Relaxed structures: I-42d SiO2(100) on Pnnm InS(010)

3 cells of SiO2(100) on 6 of InS(010), with [011] along [100]; the film is strained by +3.4% and −3.7% in the plane and +0.2% along its normal. The learned potential PET-MAD placed the film on the substrate, for up to three pairs of terminations. DFT then relaxed up to 6 Å on each side of the interface, with the rest of the substrate held and the rest of the film rigid, and the same atoms of each slab alone.

The strained slab of I-42d SiO2(100) alone (96 O and 48 Si atoms), relaxed in r2SCAN+rVV10:
144
Lattice="0 8.9754 0 -11.8632 0 0 0 0 33.6" pbc="T T F"
O -3.278 0.238 6.999
O -7.222 3.213 6.998
O -11.194 6.223 7.005
O -0.955 1.703 7.638
O -4.912 4.697 7.637
O -8.864 7.685 7.634
Si -2.561 1.374 7.685
Si -6.516 4.355 7.685
Si -10.471 7.354 7.694
O -3.318 2.592 8.434
O -7.282 5.571 8.428
O -11.223 8.576 8.441
Si -0.209 0.899 8.834
Si -4.165 3.892 8.831
Si -8.118 6.878 8.826
O -9.584 6.389 9.549
O -1.669 0.403 9.558
O -11.024 1.881 9.593
O -5.626 3.396 9.554
O -3.116 4.869 9.593
O -7.063 7.849 9.588
O -8.265 2.498 9.881
O -0.357 5.488 9.882
O -4.309 8.479 9.881
Si -9.797 2.518 10.463
Si -6.745 2.57 10.47
Si -1.888 5.508 10.462
Si -10.7 5.564 10.471
Si -5.841 8.497 10.459
Si -2.789 8.555 10.473
O -6.209 1.075 10.745
O -10.159 4.072 10.754
O -2.251 7.062 10.754
O -2.878 0.457 11.836
O -9.749 1.641 11.832
O -6.83 3.446 11.835
O -1.84 4.632 11.832
O -10.786 6.442 11.834
O -5.795 7.624 11.831
O -0.381 1.047 12.338
O -4.336 4.04 12.338
O -8.29 7.031 12.338
Si -10.748 1.035 12.949
Si -1.877 1.067 12.949
Si -2.839 4.027 12.949
Si -5.832 4.059 12.949
Si -6.793 7.019 12.949
Si -9.786 7.051 12.949
O -2.362 2.546 13.385
O -6.316 5.538 13.385
O -10.271 8.53 13.385
O -1.87 0.091 14.233
O -10.754 2.012 14.233
O -5.824 3.083 14.233
O -2.845 5.004 14.233
O -9.779 6.074 14.233
O -6.8 7.995 14.233
O -8.29 2.551 14.796
O -0.381 5.543 14.796
O -4.336 8.535 14.796
Si -6.793 2.531 15.396
Si -9.786 2.563 15.396
Si -10.748 5.523 15.396
Si -1.877 5.555 15.396
Si -5.832 8.547 15.396
Si -2.839 8.515 15.396
O -6.316 1.05 15.833
O -10.271 4.042 15.833
O -2.362 7.034 15.833
O -2.845 0.516 16.68
O -9.779 1.587 16.681
O -6.8 3.508 16.68
O -1.87 4.578 16.681
O -10.754 6.5 16.68
O -5.824 7.57 16.681
O -0.381 1.055 17.244
O -4.336 4.047 17.244
O -8.29 7.039 17.244
Si -10.748 1.035 17.844
Si -1.877 1.067 17.844
Si -2.839 4.027 17.844
Si -5.832 4.059 17.844
Si -6.793 7.019 17.844
Si -9.786 7.051 17.844
O -2.362 2.546 18.28
O -6.316 5.538 18.28
O -10.271 8.53 18.28
O -1.87 0.091 19.128
O -10.754 2.012 19.128
O -5.824 3.083 19.128
O -2.845 5.004 19.128
O -9.779 6.074 19.128
O -6.8 7.995 19.128
O -8.29 2.551 19.691
O -0.381 5.543 19.691
O -4.336 8.535 19.691
Si -6.793 2.531 20.291
Si -9.786 2.563 20.291
Si -10.748 5.523 20.291
Si -1.877 5.555 20.291
Si -5.832 8.547 20.291
Si -2.839 8.515 20.291
O -6.316 1.05 20.727
O -10.271 4.042 20.727
O -2.362 7.034 20.727
O -2.853 0.487 21.606
O -9.766 1.603 21.592
O -6.808 3.479 21.606
O -1.857 4.595 21.592
O -10.762 6.471 21.606
O -5.811 7.587 21.592
O -0.38 1.079 22.155
O -4.334 4.071 22.155
O -8.289 7.063 22.155
Si -1.879 1.112 22.722
Si -5.833 4.104 22.722
Si -9.788 7.096 22.722
Si -10.742 1.078 22.765
Si -2.834 4.07 22.765
Si -6.788 7.062 22.765
O -2.38 2.566 23.171
O -6.335 5.558 23.171
O -10.289 8.55 23.171
O -1.872 0.098 24.032
O -10.742 2.071 24.022
O -5.827 3.09 24.032
O -2.834 5.063 24.022
O -9.781 6.081 24.032
O -6.788 8.055 24.022
O -8.337 2.65 24.7
O -0.428 5.642 24.7
O -4.383 8.633 24.7
Si -6.857 2.189 24.821
Si -10.812 5.181 24.821
Si -2.903 8.172 24.821
Si -9.881 2.354 25.405
Si -1.973 5.346 25.405
Si -5.927 8.337 25.405
O -6.339 0.993 25.665
O -10.293 3.985 25.665
O -2.385 6.976 25.665
O -9.882 1.388 26.57
O -1.973 4.38 26.57
O -5.928 7.372 26.57
